Relaxed point defects in ScIn7O12 (R3)

Each is one defect in a periodic cell, named by the atoms that it adds and removes. Nearby atoms may have rearranged, and its site needn't be the most stable one. Unless it was free, the lattice is the bulk crystal's, which may come from another functional.

One O vacancy (In21O35Sc3, charge +2), loosely relaxed in r2SCAN:
59
Lattice="-8.2254 -4.7489 0 -8.2254 4.7489 0 -2.7418 -1.583 -9.6965" pbc="T T T"
In -10.961 -0.005 -9.353
In -8.246 -4.751 -9.294
In -5.501 0.011 -9.316
O -11.735 -4.646 -8.541
O -14.814 -3.092 -8.476
O -9.326 -3.116 -8.488
O -17.318 -1.752 -8.457
O -11.855 -1.752 -8.507
O -14.515 0.121 -8.462
O -9.018 0.132 -8.477
O -12.051 1.602 -8.475
O -6.351 -1.751 -8.435
Sc -13.708 -1.578 -7.642
Sc -8.236 -1.57 -7.595
Sc -2.764 -1.596 -7.596
In -10.985 -3.16 -6.992
In -13.713 1.571 -6.92
In -8.211 1.58 -6.912
O -12.942 -3.068 -6.183
O -10.238 -4.936 -6.098
O -9.842 -1.605 -6.073
O -4.337 -1.62 -6.078
O -7.422 -0.209 -6.076
O -10.142 1.781 -6.056
O -7.41 -3.023 -6.03
O -15.301 -1.536 -6.007
O -12.922 -0.21 -6.024
In -8.347 -4.746 -5.314
In -5.479 -0.073 -5.223
In -10.951 0.007 -5.216
In -13.598 -1.758 -4.634
In -8.232 -1.584 -4.496
In -10.954 3.166 -4.494
O -11.786 -1.417 -3.661
O -6.298 1.405 -3.667
O -8.942 3.404 -3.658
O -8.942 -3.401 -3.618
O -6.295 -1.409 -3.624
O -9.359 0 -3.644
O -3.86 0.004 -3.641
O -11.797 1.412 -3.635
In -10.955 -3.164 -2.768
In -8.23 1.581 -2.786
In -5.378 -2.996 -2.645
In -10.954 -0.005 -2.07
In -5.472 0.073 -2.049
In -8.35 -4.754 -1.947
O -7.085 -3.201 -1.284
O -12.931 0.191 -1.271
O -7.38 3.023 -1.27
O -10.137 -1.774 -1.233
O -7.422 0.189 -1.226
O -2.025 0.165 -1.195
O -9.852 1.623 -1.237
O -4.357 1.644 -1.21
O -4.697 -1.691 -1.121
In -8.214 -1.58 -0.364
In -13.714 -1.563 -0.311
In -2.759 -1.594 -0.277

One Sc vacancy (In21O36Sc2, charge -3), loosely relaxed in r2SCAN:
59
Lattice="-8.2254 -4.7489 0 -8.2254 4.7489 0 -2.7418 -1.583 -9.6965" pbc="T T T"
In -8.291 -4.782 -9.302
In -5.424 -0.037 -9.303
In -10.962 0.062 -9.303
O -11.76 -4.472 -8.58
O -17.18 -1.826 -8.57
O -12.181 1.535 -8.571
O -14.747 -3.156 -8.458
O -9.285 -3.089 -8.497
O -11.836 -1.7 -8.461
O -6.393 -1.75 -8.5
O -14.554 0.096 -8.464
O -8.998 0.085 -8.492
Sc -13.712 -1.583 -7.597
Sc -8.225 -1.586 -7.571
In -10.982 -3.322 -6.991
In -13.573 1.649 -6.986
In -8.347 1.667 -6.979
O -12.907 -2.978 -6.072
O -7.341 -2.967 -6.071
O -9.852 -1.661 -6.084
O -15.316 -1.583 -6.06
O -12.913 -0.19 -6.068
O -7.473 -0.136 -6.075
O -10.068 -4.811 -5.919
O -4.497 -1.55 -5.947
O -10.114 1.636 -5.948
In -10.967 -0.06 -5.216
In -16.4 0.028 -5.166
In -5.536 0.032 -5.191
In -2.744 -1.58 -4.739
In -13.711 -1.583 -4.516
In -8.225 -1.589 -4.526
O -11.78 -1.443 -3.662
O -11.781 1.419 -3.658
O -8.98 -3.311 -3.566
O -6.344 -1.373 -3.584
O -14.808 -0.004 -3.616
O -9.338 -0.048 -3.612
O -3.872 -0.016 -3.623
O -6.313 1.425 -3.627
O -9.059 3.358 -3.62
In -10.948 -3.207 -2.784
In -5.467 -3.132 -2.782
In -8.265 1.591 -2.784
In -10.979 -0.006 -2.112
In -5.483 0.011 -2.057
In -16.442 -0.007 -2.007
O -10.175 -1.759 -1.258
O -12.893 0.171 -1.268
O -9.857 1.558 -1.25
O -7.092 -3.135 -1.237
O -4.68 -1.763 -1.194
O -7.422 0.19 -1.204
O -1.954 0.153 -1.227
O -4.351 1.589 -1.21
O -7.379 2.961 -1.242
In -13.67 -1.583 -0.321
In -8.249 -1.555 -0.341
In -10.982 3.125 -0.329

One Sc vacancy (In21O36Sc2, charge -2, atomic moments summing to 0.9 μB), loosely relaxed in r2SCAN:
59
Lattice="-8.2254 -4.7489 0 -8.2254 4.7489 0 -2.7418 -1.583 -9.6965" pbc="T T T"
In -8.26 -4.761 -9.308
In -10.947 0.022 -9.323
In -5.49 -0.034 -9.334
O -17.156 -1.805 -8.554
O -11.809 -4.465 -8.541
O -14.764 -3.143 -8.465
O -9.307 -3.095 -8.498
O -11.837 -1.754 -8.473
O -6.383 -1.763 -8.502
O -14.522 0.108 -8.468
O -8.993 0.093 -8.5
O -12.163 1.501 -8.546
Sc -13.722 -1.578 -7.583
Sc -8.224 -1.586 -7.579
In -5.377 -3.105 -6.956
In -8.337 1.652 -6.964
In -10.956 -3.274 -6.938
O -12.907 -2.979 -6.083
O -7.367 -2.969 -6.083
O -15.312 -1.581 -6.069
O -9.841 -1.625 -6.089
O -12.905 -0.197 -6.078
O -7.461 -0.147 -6.09
O -4.49 -1.553 -5.959
O -10.113 1.647 -5.954
O -10.074 -4.816 -5.933
In -16.406 0.022 -5.17
In -10.967 -0.044 -5.201
In -5.53 0.025 -5.191
In -2.748 -1.579 -4.728
In -13.708 -1.585 -4.516
In -8.222 -1.584 -4.528
O -11.778 -1.438 -3.655
O -8.984 -3.309 -3.571
O -6.341 -1.381 -3.587
O -14.809 -0.005 -3.619
O -9.338 -0.046 -3.606
O -3.868 -0.014 -3.626
O -11.777 1.421 -3.647
O -6.314 1.423 -3.633
O -9.063 3.359 -3.623
In -10.948 -3.203 -2.789
In -5.469 -3.139 -2.781
In -8.264 1.593 -2.791
In -10.976 -0.006 -2.104
In -5.48 0.009 -2.073
In -16.445 -0.011 -2.034
O -12.889 0.177 -1.253
O -7.097 -3.154 -1.215
O -10.168 -1.766 -1.234
O -4.685 -1.761 -1.193
O -7.415 0.192 -1.21
O -1.945 0.16 -1.208
O -9.848 1.557 -1.234
O -4.361 1.597 -1.222
O -7.394 2.966 -1.228
In -8.229 -1.559 -0.371
In -13.687 -1.574 -0.337
In -10.981 3.126 -0.345

One In vacancy (In20O36Sc3, charge -3), loosely relaxed in r2SCAN:
59
Lattice="-8.2254 -4.7489 0 -8.2254 4.7489 0 -2.7418 -1.583 -9.6965" pbc="T T T"
In -5.481 -0.005 -9.351
In -10.971 0.001 -9.33
O -11.779 -4.626 -8.462
O -14.777 -3.143 -8.467
O -11.887 -1.74 -8.5
O -6.343 -1.731 -8.462
O -9.007 0.076 -8.5
O -12.011 1.663 -8.491
O -9.422 -2.989 -8.403
O -17.38 -1.921 -8.416
O -14.324 0.154 -8.406
Sc -8.246 -1.643 -7.623
Sc -13.758 -1.539 -7.625
Sc -10.902 3.188 -7.627
In -8.249 1.557 -6.95
In -10.979 -3.132 -6.932
In -13.672 1.577 -6.939
O -10.175 -4.932 -6.067
O -12.913 -2.979 -6.078
O -7.404 -2.983 -6.077
O -15.322 -1.605 -6.064
O -4.356 -1.569 -6.085
O -7.425 -0.184 -6.068
O -9.829 -1.551 -6.04
O -12.872 -0.196 -6.042
O -10.175 1.758 -6.033
In -16.45 -0.01 -5.255
In -10.959 0.009 -5.167
In -5.496 0.006 -5.22
In -13.698 -1.555 -4.497
In -8.204 -1.612 -4.495
In -2.782 -1.579 -4.499
O -9.096 -3.371 -3.715
O -11.742 -1.437 -3.674
O -6.279 -1.409 -3.663
O -14.834 0.021 -3.667
O -3.866 0.058 -3.695
O -9.048 3.324 -3.667
O -9.321 -0.012 -3.622
O -11.793 1.413 -3.628
O -6.308 1.429 -3.65
In -8.229 1.585 -2.753
In -10.965 -3.168 -2.745
In -5.487 -3.165 -2.556
In -8.277 -4.775 -2.104
In -10.922 -0.031 -2.059
In -5.484 0.053 -2.084
O -7.245 -3.178 -1.365
O -4.638 -1.641 -1.332
O -12.825 0.074 -1.342
O -10.073 -1.794 -1.207
O -1.995 0.111 -1.22
O -7.43 0.17 -1.226
O -9.845 1.605 -1.224
O -4.378 1.662 -1.215
O -7.405 2.98 -1.233
In -8.084 -1.654 -0.277
In -13.72 -1.438 -0.288
In -11.104 3.082 -0.279

One In vacancy (In20O36Sc3, charge -2, atomic moments summing to 0.8 μB), loosely relaxed in r2SCAN:
59
Lattice="-8.2254 -4.7489 0 -8.2254 4.7489 0 -2.7418 -1.583 -9.6965" pbc="T T T"
In -5.478 -0.005 -9.352
In -10.978 0.011 -9.342
O -11.769 -4.613 -8.461
O -14.784 -3.147 -8.464
O -11.856 -1.748 -8.495
O -6.338 -1.734 -8.457
O -9.015 0.093 -8.493
O -12.024 1.66 -8.49
O -9.424 -2.959 -8.422
O -17.383 -1.919 -8.428
O -14.307 0.14 -8.418
Sc -13.743 -1.568 -7.614
Sc -8.207 -1.598 -7.596
Sc -2.708 -1.561 -7.621
In -10.986 -3.142 -6.906
In -13.672 1.571 -6.93
In -8.239 1.569 -6.934
O -10.167 -4.936 -6.079
O -12.919 -2.983 -6.075
O -7.415 -2.982 -6.091
O -15.316 -1.59 -6.075
O -9.827 -1.556 -6.051
O -4.355 -1.568 -6.087
O -12.872 -0.203 -6.05
O -7.425 -0.18 -6.064
O -10.176 1.759 -6.052
In -16.448 -0.007 -5.242
In -10.961 0.009 -5.172
In -5.493 -0.001 -5.209
In -13.698 -1.555 -4.492
In -8.21 -1.611 -4.487
In -2.775 -1.581 -4.5
O -9.092 -3.371 -3.705
O -11.744 -1.434 -3.671
O -6.284 -1.414 -3.657
O -14.834 0.019 -3.664
O -3.866 0.044 -3.684
O -6.308 1.426 -3.653
O -9.044 3.323 -3.672
O -9.324 -0.009 -3.631
O -11.794 1.415 -3.631
In -8.229 1.584 -2.759
In -10.969 -3.171 -2.745
In -5.49 -3.168 -2.577
In -16.502 -0.034 -2.102
In -10.923 -0.026 -2.068
In -5.49 0.053 -2.087
O -7.235 -3.189 -1.348
O -4.656 -1.651 -1.311
O -12.826 0.086 -1.332
O -10.089 -1.79 -1.208
O -1.992 0.115 -1.216
O -7.434 0.167 -1.22
O -9.846 1.605 -1.224
O -4.379 1.65 -1.21
O -7.4 2.977 -1.231
In -8.114 -1.655 -0.308
In -13.71 -1.454 -0.305
In -11.094 3.09 -0.289

One interstitial O atom (In21O37Sc3, charge -2), loosely relaxed in r2SCAN:
61
Lattice="-8.2254 -4.7489 0 -8.2254 4.7489 0 -2.7418 -1.583 -9.6965" pbc="T T T"
In -8.288 -4.74 -9.362
In -5.48 -0.004 -9.364
In -11.003 -0.027 -9.281
O -14.794 -3.093 -8.551
O -11.756 -4.648 -8.482
O -9.295 -3.115 -8.474
O -17.35 -1.767 -8.505
O -6.359 -1.72 -8.505
O -9.013 0.132 -8.492
O -12.053 1.676 -8.489
O -11.62 -1.843 -8.305
O -14.764 0.295 -8.269
Sc -13.649 -1.44 -7.892
Sc -8.217 -1.58 -7.605
Sc -2.74 -1.576 -7.543
In -8.173 1.626 -6.954
In -10.956 -3.196 -6.861
In -5.466 -3.112 -6.933
O -15.25 -1.524 -6.217
O -12.855 -0.202 -6.248
O -10.141 -4.948 -6.085
O -12.924 -2.996 -6.118
O -9.795 -1.569 -6.067
O -4.316 -1.554 -6.073
O -7.394 -0.149 -6.097
O -10.126 1.762 -6.081
O -7.386 -2.879 -6.043
In -8.162 -4.695 -5.346
In -10.983 -0.009 -5.252
In -5.449 0.011 -5.207
In -13.705 -1.546 -4.632
In -8.238 -1.541 -4.495
In -10.882 3.087 -4.306
O -12.022 1.32 -3.9
O -8.801 3.419 -3.904
O -9.071 -3.316 -3.69
O -11.797 -1.39 -3.673
O -14.808 0.038 -3.705
O -9.366 0.023 -3.652
O -6.284 1.452 -3.658
O -6.32 -1.349 -3.638
O -3.843 0 -3.638
In -10.986 -3.117 -2.773
In -5.532 -3.141 -2.788
In -8.242 1.654 -2.845
O -10.258 2.249 -2.259
In -8.274 -4.748 -2.169
In -5.515 0.027 -2.084
In -10.958 0.158 -2.047
O -7.176 -3.143 -1.245
O -10.164 -1.739 -1.245
O -4.742 -1.742 -1.214
O -12.974 0.193 -1.248
O -7.501 0.218 -1.245
O -1.953 0.197 -1.221
O -4.406 1.607 -1.229
O -7.499 2.983 -1.201
In -13.747 -1.568 -0.356
In -10.963 3.061 -0.385
In -8.266 -1.56 -0.295
O -10.3 0.963 -0.131

One interstitial O atom (In21O37Sc3, charge -1, atomic moments summing to 0.9 μB), loosely relaxed in r2SCAN:
61
Lattice="-8.2254 -4.7489 0 -8.2254 4.7489 0 -2.7418 -1.583 -9.6965" pbc="T T T"
In -8.293 -4.726 -9.363
In -5.485 0.014 -9.365
In -10.936 0.008 -9.285
O -11.757 -4.622 -8.492
O -14.786 -3.07 -8.545
O -9.315 -3.1 -8.48
O -17.347 -1.758 -8.516
O -6.353 -1.705 -8.481
O -8.981 0.145 -8.49
O -12.062 1.656 -8.494
O -14.686 0.28 -8.358
O -11.676 -1.794 -8.328
Sc -13.671 -1.46 -7.814
Sc -8.22 -1.578 -7.598
Sc -2.748 -1.568 -7.583
In -8.183 1.628 -6.96
In -10.968 -3.187 -6.886
In -5.481 -3.113 -6.916
O -15.281 -1.513 -6.194
O -12.878 -0.187 -6.207
O -10.152 -4.948 -6.097
O -12.937 -2.98 -6.133
O -7.41 -2.912 -6.059
O -9.811 -1.57 -6.081
O -4.329 -1.543 -6.091
O -7.411 -0.152 -6.095
O -10.146 1.766 -6.113
In -8.199 -4.71 -5.286
In -10.979 -0.002 -5.266
In -5.472 0.022 -5.219
In -13.71 -1.546 -4.613
In -8.243 -1.547 -4.501
In -10.936 3.117 -4.425
O -11.959 1.352 -3.848
O -8.923 3.393 -3.814
O -9.064 -3.324 -3.683
O -11.789 -1.4 -3.689
O -6.316 -1.359 -3.651
O -14.832 0.017 -3.682
O -9.364 0.034 -3.662
O -3.854 -0.003 -3.651
O -6.282 1.451 -3.666
In -10.984 -3.14 -2.781
In -5.531 -3.141 -2.787
In -8.216 1.631 -2.826
In -8.275 -4.742 -2.127
In -5.502 0.022 -2.087
In -10.984 0.073 -2.11
O -10.199 2.161 -2.049
O -10.16 -1.762 -1.26
O -12.954 0.202 -1.252
O -7.167 -3.135 -1.242
O -4.732 -1.74 -1.212
O -7.467 0.222 -1.24
O -1.96 0.192 -1.213
O -4.395 1.611 -1.236
O -7.473 2.989 -1.205
In -13.726 -1.558 -0.366
In -8.267 -1.539 -0.318
O -10.144 0.893 -0.259
In -10.994 3.126 -0.319

One interstitial Sc atom (In21O36Sc4, charge +3), loosely relaxed in r2SCAN:
61
Lattice="-8.2254 -4.7489 0 -8.2254 4.7489 0 -2.7418 -1.583 -9.6965" pbc="T T T"
In -5.478 0.018 -9.451
In -10.954 -0.009 -9.446
In -16.456 -0.019 -9.132
O -6.387 -1.751 -8.652
O -12.025 1.692 -8.702
O -14.42 0.085 -8.639
O -11.802 -4.62 -8.479
O -14.791 -3.159 -8.482
O -9.312 -3.12 -8.451
O -11.826 -1.725 -8.521
O -9.031 0.131 -8.514
O -17.303 -1.796 -8.446
Sc -13.707 -1.621 -7.672
Sc -8.221 -1.541 -7.667
Sc -10.963 3.167 -7.675
Sc -5.461 -3.149 -7.558
In -10.968 -3.159 -6.984
In -8.223 1.574 -6.928
O -7.228 -3.053 -6.2
O -4.479 -1.704 -6.18
O -12.927 -0.009 -6.17
O -10.203 -4.958 -6.139
O -12.888 -2.92 -6.127
O -9.78 -1.617 -6.127
O -15.297 -1.542 -6.122
O -7.4 -0.225 -6.108
O -10.206 1.765 -6.115
In -8.279 -4.751 -5.301
In -10.926 -0.052 -5.321
In -5.453 0.051 -5.321
In -13.702 1.581 -4.949
In -13.73 -1.645 -4.533
In -8.271 -1.529 -4.525
In -10.893 3.175 -4.546
O -8.993 -3.349 -3.735
O -6.271 -1.578 -3.702
O -11.786 -1.373 -3.749
O -9.402 0.046 -3.727
O -3.882 -0.031 -3.735
O -14.704 0.105 -3.696
O -6.316 1.337 -3.739
O -11.949 1.484 -3.67
O -8.971 3.357 -3.714
In -10.96 -3.157 -2.887
In -8.218 1.567 -2.84
In -5.52 -3.174 -2.299
In -10.961 -0.056 -2.132
In -16.468 -0.015 -2.122
In -5.477 0.06 -2.131
O -1.964 0.188 -1.355
O -10.104 -1.79 -1.308
O -7.423 0.133 -1.303
O -9.844 1.57 -1.346
O -4.349 1.649 -1.326
O -7.363 2.975 -1.318
O -4.773 -1.661 -1.095
O -12.803 0.168 -1.087
O -7.171 -3.28 -1.038
In -10.971 3.158 -0.655
In -13.709 -1.597 -0.333
In -8.229 -1.577 -0.337

One interstitial In atom (In22O36Sc3, charge +3), loosely relaxed in r2SCAN:
61
Lattice="-8.2254 -4.7489 0 -8.2254 4.7489 0 -2.7418 -1.583 -9.6965" pbc="T T T"
In -13.713 -1.577 -9.69
In -8.276 -4.705 -9.278
In -5.505 -0.054 -9.282
In -10.914 0.017 -9.304
O -11.763 -4.571 -8.516
O -9.369 -3.08 -8.5
O -14.693 -3.047 -8.455
O -17.28 -1.772 -8.508
O -6.368 -1.824 -8.51
O -14.508 -0.015 -8.457
O -8.963 0.147 -8.49
O -12.089 1.602 -8.504
O -11.971 -1.67 -8.434
Sc -8.223 -1.591 -7.609
Sc -2.749 -1.568 -7.639
Sc -13.756 -1.611 -7.058
In -10.968 -3.209 -6.923
In -5.486 -3.113 -6.919
In -8.247 1.57 -6.911
O -9.832 -1.579 -6.175
O -4.346 -1.508 -6.153
O -10.209 1.786 -6.194
O -10.119 -4.963 -6.12
O -7.446 -3.022 -6.118
O -7.364 -0.202 -6.148
O -13.003 -0.124 -5.953
O -12.849 -2.996 -5.943
O -15.373 -1.668 -5.873
In -10.978 0.003 -5.476
In -8.241 -4.736 -5.143
In -5.491 -0.015 -5.141
In -8.224 -1.586 -4.561
In -2.744 -1.569 -4.561
In -13.706 -1.574 -4.227
O -9.28 0.128 -3.884
O -11.675 -1.501 -3.816
O -11.886 1.42 -3.827
O -9.038 -3.298 -3.612
O -6.34 -1.384 -3.616
O -3.875 -0.058 -3.586
O -14.839 0.021 -3.557
O -6.267 1.393 -3.55
O -9.088 3.356 -3.586
In -10.978 -3.222 -2.769
In -5.49 -3.109 -2.763
In -8.209 1.602 -2.777
In -10.93 0.019 -2.609
In -8.236 -4.729 -2.055
In -5.491 -0.006 -2.015
O -12.734 0.091 -1.251
O -7.057 -3.195 -1.182
O -4.673 -1.793 -1.168
O -10.166 -1.581 -1.221
O -7.459 0.193 -1.183
O -1.919 0.242 -1.172
O -9.98 1.494 -1.225
O -4.339 1.615 -1.185
O -7.466 2.977 -1.196
In -13.763 -1.591 -0.353
In -8.187 -1.615 -0.371
In -2.733 -1.529 -0.369

One interstitial In atom (In22O36Sc3, charge +1), loosely relaxed in r2SCAN:
61
Lattice="-8.2254 -4.7489 0 -8.2254 4.7489 0 -2.7418 -1.583 -9.6965" pbc="T T T"
In -13.723 -1.569 -9.688
In -8.275 -4.702 -9.278
In -10.918 0.015 -9.299
In -5.509 -0.05 -9.278
O -11.762 -4.573 -8.496
O -9.364 -3.074 -8.5
O -17.288 -1.772 -8.495
O -6.372 -1.822 -8.502
O -8.965 0.14 -8.481
O -12.083 1.608 -8.484
O -14.713 -3.048 -8.431
O -11.967 -1.683 -8.408
O -14.508 0 -8.422
Sc -8.222 -1.591 -7.613
Sc -2.747 -1.565 -7.641
Sc -13.761 -1.615 -7.048
In -10.963 -3.201 -6.922
In -5.491 -3.115 -6.915
In -8.247 1.56 -6.91
O -9.824 -1.577 -6.179
O -4.348 -1.507 -6.151
O -7.356 -0.212 -6.153
O -10.21 1.794 -6.194
O -10.118 -4.959 -6.121
O -7.452 -3.015 -6.118
O -12.848 -2.997 -5.939
O -15.376 -1.682 -5.865
O -13.016 -0.126 -5.944
In -10.982 0.004 -5.481
In -8.236 -4.738 -5.148
In -5.492 -0.016 -5.139
In -8.228 -1.586 -4.559
In -2.74 -1.574 -4.558
In -13.695 -1.569 -4.206
O -11.646 -1.506 -3.852
O -9.273 0.149 -3.929
O -11.885 1.408 -3.852
O -9.037 -3.304 -3.625
O -6.34 -1.388 -3.621
O -3.874 -0.064 -3.591
O -14.848 0.029 -3.577
O -6.265 1.382 -3.559
O -9.087 3.365 -3.599
In -10.976 -3.221 -2.77
In -5.485 -3.116 -2.768
In -8.21 1.607 -2.783
In -10.911 0.016 -2.622
In -8.235 -4.726 -2.058
In -5.493 -0.011 -2.005
O -12.763 0.11 -1.255
O -7.054 -3.201 -1.181
O -4.666 -1.797 -1.169
O -10.173 -1.611 -1.22
O -7.469 0.192 -1.185
O -1.913 0.25 -1.167
O -9.953 1.511 -1.224
O -4.344 1.616 -1.186
O -7.478 2.98 -1.195
In -13.78 -1.59 -0.364
In -8.185 -1.628 -0.377
In -2.725 -1.516 -0.372

One interstitial In atom (In22O36Sc3, charge +2, atomic moments summing to 0.8 μB), loosely relaxed in r2SCAN:
61
Lattice="-8.2254 -4.7489 0 -8.2254 4.7489 0 -2.7418 -1.583 -9.6965" pbc="T T T"
In -13.717 -1.571 -9.685
In -8.279 -4.699 -9.276
In -5.509 -0.056 -9.278
In -10.912 0.016 -9.3
O -11.765 -4.57 -8.506
O -9.367 -3.073 -8.5
O -17.281 -1.77 -8.5
O -6.372 -1.824 -8.505
O -8.963 0.142 -8.484
O -12.086 1.604 -8.494
O -14.705 -3.046 -8.444
O -11.969 -1.679 -8.42
O -14.508 -0.008 -8.437
Sc -8.223 -1.592 -7.609
Sc -2.747 -1.565 -7.642
Sc -13.762 -1.612 -7.047
In -10.965 -3.203 -6.922
In -5.489 -3.115 -6.917
In -8.25 1.562 -6.909
O -9.829 -1.576 -6.177
O -4.348 -1.506 -6.155
O -7.357 -0.208 -6.152
O -10.213 1.791 -6.195
O -10.117 -4.961 -6.123
O -7.449 -3.02 -6.12
O -12.848 -2.994 -5.938
O -15.377 -1.681 -5.865
O -13.014 -0.125 -5.945
In -10.982 0.004 -5.476
In -8.237 -4.737 -5.144
In -5.49 -0.016 -5.138
In -8.227 -1.586 -4.563
In -2.743 -1.572 -4.563
In -13.701 -1.573 -4.22
O -9.276 0.143 -3.911
O -11.657 -1.505 -3.838
O -11.888 1.412 -3.844
O -9.035 -3.3 -3.617
O -6.343 -1.385 -3.616
O -3.874 -0.063 -3.586
O -14.842 0.023 -3.567
O -6.264 1.386 -3.554
O -9.091 3.361 -3.592
In -10.976 -3.223 -2.772
In -5.489 -3.113 -2.768
In -8.208 1.606 -2.782
In -10.92 0.018 -2.623
In -8.234 -4.728 -2.058
In -5.492 -0.01 -2.01
O -12.746 0.103 -1.253
O -7.054 -3.201 -1.182
O -4.666 -1.799 -1.169
O -10.172 -1.596 -1.219
O -7.467 0.191 -1.186
O -1.913 0.249 -1.169
O -9.964 1.501 -1.223
O -4.341 1.619 -1.187
O -7.473 2.979 -1.196
In -13.776 -1.593 -0.356
In -8.18 -1.626 -0.373
In -2.726 -1.517 -0.37

O in place of one Sc atom (In21O37Sc2, charge +1, atomic moments summing to 1.7 μB), loosely relaxed in r2SCAN:
60
Lattice="-8.2254 -4.7489 0 -8.2254 4.7489 0 -2.7418 -1.583 -9.6965" pbc="T T T"
In -8.187 -4.617 -9.405
In -5.544 -0.022 -9.354
In -10.927 -0.087 -9.327
O -11.462 -4.843 -8.507
O -14.889 -3.102 -8.491
O -9.305 -3.067 -8.513
O -11.823 -1.908 -8.505
O -6.325 -1.749 -8.476
O -17.769 -1.438 -8.478
O -14.48 0.14 -8.486
O -9.004 0.197 -8.473
O -12.217 1.342 -8.456
O -2.598 -1.252 -8.048
Sc -13.716 -1.591 -7.594
Sc -8.19 -1.572 -7.563
In -10.911 -3.148 -6.883
In -5.454 -3.134 -6.852
In -8.27 1.547 -6.856
O -12.917 -3.015 -6.156
O -15.349 -1.562 -6.164
O -7.432 -2.984 -6.1
O -9.813 -1.537 -6.09
O -12.901 -0.236 -6.079
O -7.405 -0.208 -6.082
O -10.12 -4.781 -5.927
O -4.457 -1.602 -5.947
O -10.087 1.666 -5.943
In -16.421 0.007 -5.167
In -5.487 0.007 -5.195
In -10.975 -0.021 -5.14
In -10.964 3.164 -4.679
In -13.7 -1.601 -4.528
In -8.22 -1.578 -4.5
O -6.329 1.43 -3.668
O -8.985 -3.311 -3.572
O -11.785 -1.438 -3.602
O -6.325 -1.394 -3.603
O -14.799 -0.018 -3.639
O -3.851 -0.008 -3.639
O -11.751 1.398 -3.591
O -9.048 3.36 -3.616
O -9.346 -0.07 -3.537
In -10.932 -3.211 -2.792
In -5.461 -3.153 -2.826
In -8.267 1.593 -2.786
In -16.423 0 -2.068
In -5.462 0.004 -2.137
In -10.99 -0.024 -2.032
O -7.068 -3.133 -1.238
O -4.635 -1.745 -1.247
O -7.361 0.225 -1.222
O -1.886 0.187 -1.152
O -9.831 1.539 -1.175
O -4.339 1.558 -1.24
O -10.154 -1.8 -1.102
O -12.94 0.164 -1.115
O -7.431 3.005 -1.14
In -13.701 -1.664 -0.404
In -8.167 -1.533 -0.447
In -10.951 3.166 -0.395

O in place of one Sc atom (In21O37Sc2, charge -1), loosely relaxed in r2SCAN:
60
Lattice="-8.2254 -4.7489 0 -8.2254 4.7489 0 -2.7418 -1.583 -9.6965" pbc="T T T"
In -10.891 -0.064 -9.417
In -8.262 -4.761 -9.326
In -5.517 0.004 -9.311
O -11.888 -4.378 -8.52
O -14.866 -3.078 -8.479
O -9.305 -3.147 -8.472
O -17.383 -1.883 -8.521
O -6.309 -1.798 -8.468
O -11.843 -1.661 -8.479
O -8.99 0.077 -8.493
O -14.436 0.187 -8.495
O -10.943 2.938 -8.541
O -11.67 1.774 -8.436
Sc -13.693 -1.578 -7.6
Sc -8.249 -1.617 -7.554
In -10.985 -3.295 -6.945
In -5.458 -3.104 -6.886
In -8.305 1.591 -6.908
O -12.942 -2.963 -6.096
O -7.424 -2.986 -6.071
O -9.849 -1.632 -6.092
O -15.34 -1.538 -6.127
O -12.902 -0.165 -6.115
O -7.44 -0.197 -6.093
O -10.121 -4.81 -5.885
O -4.502 -1.604 -5.91
O -10.052 1.627 -5.859
In -10.983 -0.067 -5.183
In -5.52 0.024 -5.189
In -8.22 -4.733 -5.14
In -10.979 3.154 -4.708
In -13.736 -1.581 -4.534
In -8.245 -1.592 -4.498
O -11.82 -1.434 -3.654
O -6.345 1.421 -3.666
O -6.357 -1.397 -3.591
O -9.364 -0.065 -3.564
O -14.817 -0.005 -3.628
O -3.893 -0.011 -3.612
O -11.785 1.407 -3.596
O -9.064 3.368 -3.595
O -8.998 -3.311 -3.533
In -10.97 -3.198 -2.786
In -5.491 -3.149 -2.784
In -8.285 1.587 -2.833
In -10.993 0.015 -2.073
In -5.511 -0.003 -2.103
In -16.455 -0.023 -2.017
O -7.375 2.934 -1.251
O -7.104 -3.18 -1.189
O -10.23 -1.759 -1.236
O -4.73 -1.766 -1.193
O -7.443 0.129 -1.245
O -12.913 0.181 -1.163
O -1.942 0.156 -1.166
O -4.369 1.54 -1.198
O -9.846 1.616 -1.177
In -13.687 -1.625 -0.364
In -8.286 -1.6 -0.356
In -2.814 -1.581 -0.397

O in place of one Sc atom (In21O37Sc2, charge -3), loosely relaxed in r2SCAN:
60
Lattice="-8.2254 -4.7489 0 -8.2254 4.7489 0 -2.7418 -1.583 -9.6965" pbc="T T T"
In -8.464 -4.808 -9.255
In -5.469 -0.111 -9.349
In -10.954 0.054 -9.269
O -10.711 -5.543 -8.73
O -11.773 -4.445 -8.559
O -9.345 -3.029 -8.487
O -16.953 -1.945 -8.522
O -6.395 -1.784 -8.469
O -11.859 -1.737 -8.457
O -8.99 0.054 -8.472
O -12.258 1.429 -8.53
O -14.644 -3.243 -8.433
O -14.659 0.066 -8.44
Sc -13.76 -1.584 -7.598
Sc -8.215 -1.6 -7.549
In -10.952 -3.234 -6.924
In -13.613 1.614 -6.942
In -8.292 1.596 -6.917
O -12.895 -2.988 -6.064
O -9.828 -1.613 -6.051
O -12.907 -0.215 -6.051
O -7.444 -0.177 -6.056
O -7.372 -2.99 -6.044
O -15.306 -1.6 -6.022
O -10.079 -4.753 -5.858
O -4.484 -1.573 -5.949
O -10.081 1.634 -5.917
In -10.969 -0.05 -5.179
In -5.515 0.025 -5.185
In -16.395 0.007 -5.096
In -10.958 3.167 -4.739
In -13.704 -1.592 -4.496
In -8.215 -1.594 -4.489
O -11.766 -1.462 -3.647
O -6.312 -1.378 -3.609
O -9.326 -0.052 -3.573
O -14.802 -0.021 -3.578
O -3.871 -0.027 -3.625
O -11.765 1.411 -3.648
O -6.319 1.422 -3.618
O -9.069 3.37 -3.58
O -8.97 -3.313 -3.525
In -10.936 -3.239 -2.793
In -5.447 -3.142 -2.781
In -8.269 1.617 -2.759
In -10.99 -0.028 -2.091
In -5.482 -0.015 -2.074
In -8.204 -4.715 -1.887
O -7.09 -3.003 -1.34
O -12.917 0.152 -1.272
O -10.169 -1.794 -1.234
O -4.707 -1.769 -1.176
O -1.979 0.11 -1.194
O -7.399 0.238 -1.202
O -9.861 1.523 -1.224
O -4.348 1.559 -1.231
O -7.385 2.98 -1.187
In -8.252 -1.477 -0.377
In -13.629 -1.629 -0.332
In -11.039 3.042 -0.298
